Relaxed crystal structures

LiAgGa2Se4 (I-4), relaxed in r2SCAN+rVV10:
{"group": "I-4", "cell": {"a": 5.921, "c": 10.825}, "sites": [["Li", "2a", 0, 0, 0], ["Ag", "2c", 0, 0.5, 0.25], ["Ga", "2b", 0, 0, 0.5], ["Ga", "2d", 0, 0.5, 0.75], ["Se", "8g", 0.2253, 0.2573, 0.6208]]}
